Relaxed structures: P42/nmc HfO2(100) on Pnna GeAsSe(001)

3 cells of HfO2(100) on 1 of GeAsSe(001), with [001] along [100]; the film is strained by −1.2% and −4.7% in the plane and +3.3% along its normal. The learned potential PET-MAD placed the film on the substrate, for up to three pairs of terminations. DFT then relaxed up to 6 Å on each side of the interface, with the rest of the substrate held and the rest of the film rigid, and the same atoms of each slab alone.

The interface (16 As, 16 Ge, 33 Hf, 66 O and 16 Se atoms), relaxed in r2SCAN+rVV10:
147
Lattice="5.0911 0 0 0 10.1889 0 0 0 56" pbc="T T F"
Se 4.739 1.583 6.737
Se 2.9 8.609 6.734
As 2.148 4.232 7.012
As 0.402 5.965 7.011
Ge 3.823 0 8.219
Ge 1.03 2.556 8.411
Ge 1.521 7.64 8.412
Ge 3.821 5.096 8.615
As 2.145 0.879 9.811
As 0.406 9.315 9.816
Se 4.718 3.491 10.09
Se 2.925 6.698 10.09
Se 2.181 3.502 12.713
Se 0.365 6.687 12.713
As 4.691 0.873 12.948
As 2.945 9.316 12.948
Ge 1.273 5.094 14.199
Ge 3.595 2.547 14.375
Ge 4.041 7.642 14.375
Ge 1.273 0 14.55
As 4.691 4.222 15.801
As 2.945 5.967 15.801
Se 2.181 1.592 16.036
Se 0.365 8.597 16.036
Se 4.726 1.592 18.635
Se 2.91 8.597 18.635
As 2.146 4.222 18.87
As 0.4 5.967 18.87
Ge 3.818 0 20.121
Ge 1.05 2.547 20.296
Ge 1.496 7.642 20.296
Ge 3.818 5.094 20.472
As 2.146 0.873 21.723
As 0.4 9.316 21.723
Se 4.726 3.502 21.958
Se 2.91 6.687 21.958
Se 0.303 6.595 24.473
Se 2.173 3.373 24.663
As 2.981 9.348 24.855
As 4.739 0.877 24.961
Ge 1.259 5.08 26.009
Ge 4.015 7.554 26.156
Ge 3.568 2.508 26.394
Ge 1.338 10.146 26.523
As 4.662 4.313 27.646
As 2.86 5.993 27.652
Se 0.479 8.334 27.802
Se 2.254 1.465 28.08
O 3.8 2.991 30.479
O 1.201 6.398 30.543
O 3.822 6.42 30.458
O 3.817 9.82 30.508
O 1.191 3.013 30.587
O 1.207 9.832 30.566
Hf 5.001 4.703 30.807
Hf 4.997 8.122 30.807
Hf 4.987 1.316 30.863
Hf 2.497 6.412 32.147
Hf 2.496 3.02 32.18
Hf 2.502 9.805 32.176
O 3.679 1.322 32.428
O 3.676 4.717 32.372
O 1.128 8.11 32.449
O 3.678 8.101 32.386
O 1.132 1.315 32.479
O 1.125 4.719 32.459
O 1.978 3.02 34.285
O 1.979 6.414 34.274
O 1.978 9.803 34.285
O 4.487 3.02 34.399
Hf 0.452 4.718 34.445
O 4.485 6.411 34.4
Hf 0.451 8.106 34.441
O 4.487 9.804 34.398
Hf 0.442 1.317 34.451
O 1.516 1.318 36.175
O 4.111 1.318 36.178
Hf 3.015 3.015 36.175
O 1.516 4.715 36.175
O 4.111 4.714 36.178
Hf 3.015 6.411 36.175
O 1.516 8.111 36.175
O 4.111 8.11 36.178
Hf 3.015 9.808 36.175
Hf 0.519 1.312 38.016
O 2.018 3.007 38.016
O 4.514 3.01 38.019
Hf 0.519 4.709 38.016
O 2.018 6.404 38.016
O 4.514 6.406 38.019
Hf 0.519 8.105 38.016
O 2.018 9.8 38.016
O 4.514 9.803 38.019
O 1.516 1.318 39.857
O 4.111 1.318 39.861
Hf 3.015 3.015 39.858
O 1.516 4.715 39.857
O 4.111 4.714 39.861
Hf 3.015 6.411 39.858
O 1.516 8.111 39.857
O 4.111 8.11 39.861
Hf 3.015 9.808 39.858
Hf 0.519 1.312 41.699
O 2.018 3.007 41.699
O 4.514 3.01 41.701
Hf 0.519 4.709 41.699
O 2.018 6.404 41.699
O 4.514 6.406 41.701
Hf 0.519 8.105 41.699
O 2.018 9.8 41.699
O 4.514 9.803 41.701
O 1.516 1.318 43.54
O 4.111 1.318 43.543
Hf 3.015 3.015 43.54
O 1.516 4.715 43.54
O 4.111 4.714 43.543
Hf 3.015 6.411 43.54
O 1.516 8.111 43.54
O 4.111 8.11 43.543
Hf 3.015 9.808 43.54
Hf 0.446 1.318 45.256
O 4.484 3.016 45.313
Hf 0.446 4.714 45.256
O 4.484 6.412 45.313
Hf 0.446 8.111 45.256
O 4.484 9.809 45.313
O 1.974 3.016 45.441
O 1.974 6.412 45.441
O 1.974 9.808 45.441
O 1.087 1.317 47.253
O 3.629 1.317 47.338
O 1.087 4.713 47.253
O 3.629 4.713 47.338
O 1.087 8.11 47.253
O 3.629 8.109 47.338
Hf 2.454 3.015 47.576
Hf 2.454 6.411 47.576
Hf 2.454 9.807 47.576
Hf 4.954 1.317 48.882
Hf 4.954 4.714 48.882
Hf 4.954 8.11 48.882
O 1.153 3.016 49.169
O 1.153 6.412 49.169
O 1.153 9.808 49.169
O 3.783 3.015 49.264
O 3.783 6.411 49.264
O 3.783 9.808 49.264

The strained slab of P42/nmc HfO2(100) alone (33 Hf and 66 O atoms), relaxed in r2SCAN+rVV10:
99
Lattice="5.0911 0 0 0 10.1889 0 0 0 32" pbc="T T F"
O 3.764 3.011 6.608
O 3.764 6.407 6.608
O 3.764 9.804 6.608
O 1.139 3.011 6.692
O 1.139 6.407 6.692
O 1.139 9.804 6.693
Hf 4.939 1.313 6.979
Hf 4.939 4.71 6.979
Hf 4.939 8.106 6.979
Hf 2.444 3.011 8.286
Hf 2.444 6.407 8.286
Hf 2.444 9.804 8.286
O 3.622 1.313 8.53
O 3.622 4.709 8.529
O 3.622 8.106 8.53
O 1.077 1.313 8.6
O 1.077 4.709 8.6
O 1.077 8.106 8.6
O 1.954 3.011 10.416
O 1.954 6.407 10.416
O 1.954 9.804 10.416
O 4.463 3.011 10.544
O 4.464 6.407 10.544
O 4.464 9.804 10.543
Hf 0.428 1.313 10.595
Hf 0.428 4.709 10.595
Hf 0.428 8.106 10.595
O 1.499 1.314 12.317
O 4.095 1.313 12.32
Hf 2.999 3.011 12.317
O 1.499 4.71 12.317
O 4.095 4.71 12.32
Hf 2.999 6.407 12.317
O 1.499 8.106 12.317
O 4.095 8.106 12.32
Hf 2.999 9.803 12.317
Hf 0.502 1.308 14.158
O 2.002 3.003 14.159
O 4.497 3.005 14.161
Hf 0.502 4.704 14.158
O 2.002 6.399 14.159
O 4.497 6.402 14.161
Hf 0.502 8.101 14.158
O 2.002 9.795 14.159
O 4.497 9.798 14.161
O 1.499 1.314 15.999
O 4.095 1.313 16.003
Hf 2.999 3.011 15.999
O 1.499 4.71 15.999
O 4.095 4.71 16.003
Hf 2.999 6.407 15.999
O 1.499 8.106 15.999
O 4.095 8.106 16.003
Hf 2.999 9.803 15.999
Hf 0.502 1.308 17.841
O 2.002 3.003 17.841
O 4.497 3.005 17.843
Hf 0.502 4.704 17.841
O 2.002 6.399 17.841
O 4.497 6.402 17.843
Hf 0.502 8.101 17.841
O 2.002 9.795 17.841
O 4.497 9.798 17.843
O 1.499 1.314 19.682
O 4.095 1.313 19.685
Hf 2.999 3.011 19.682
O 1.499 4.71 19.682
O 4.095 4.71 19.685
Hf 2.999 6.407 19.682
O 1.499 8.106 19.682
O 4.095 8.106 19.685
Hf 2.999 9.803 19.682
Hf 0.429 1.314 21.398
Hf 0.429 4.71 21.398
Hf 0.429 8.106 21.398
O 4.468 3.011 21.455
O 4.468 6.408 21.455
O 4.468 9.804 21.455
O 1.958 3.011 21.583
O 1.958 6.408 21.583
O 1.958 9.804 21.583
O 1.071 1.312 23.395
O 1.071 4.709 23.395
O 1.071 8.105 23.395
O 3.612 1.312 23.48
O 3.612 4.709 23.48
O 3.612 8.105 23.48
Hf 2.438 3.01 23.718
Hf 2.438 6.406 23.718
Hf 2.438 9.803 23.718
Hf 4.938 1.313 25.024
Hf 4.938 4.709 25.024
Hf 4.938 8.106 25.024
O 1.137 3.011 25.311
O 1.137 6.407 25.311
O 1.137 9.804 25.311
O 3.767 3.011 25.406
O 3.767 6.407 25.406
O 3.767 9.803 25.406
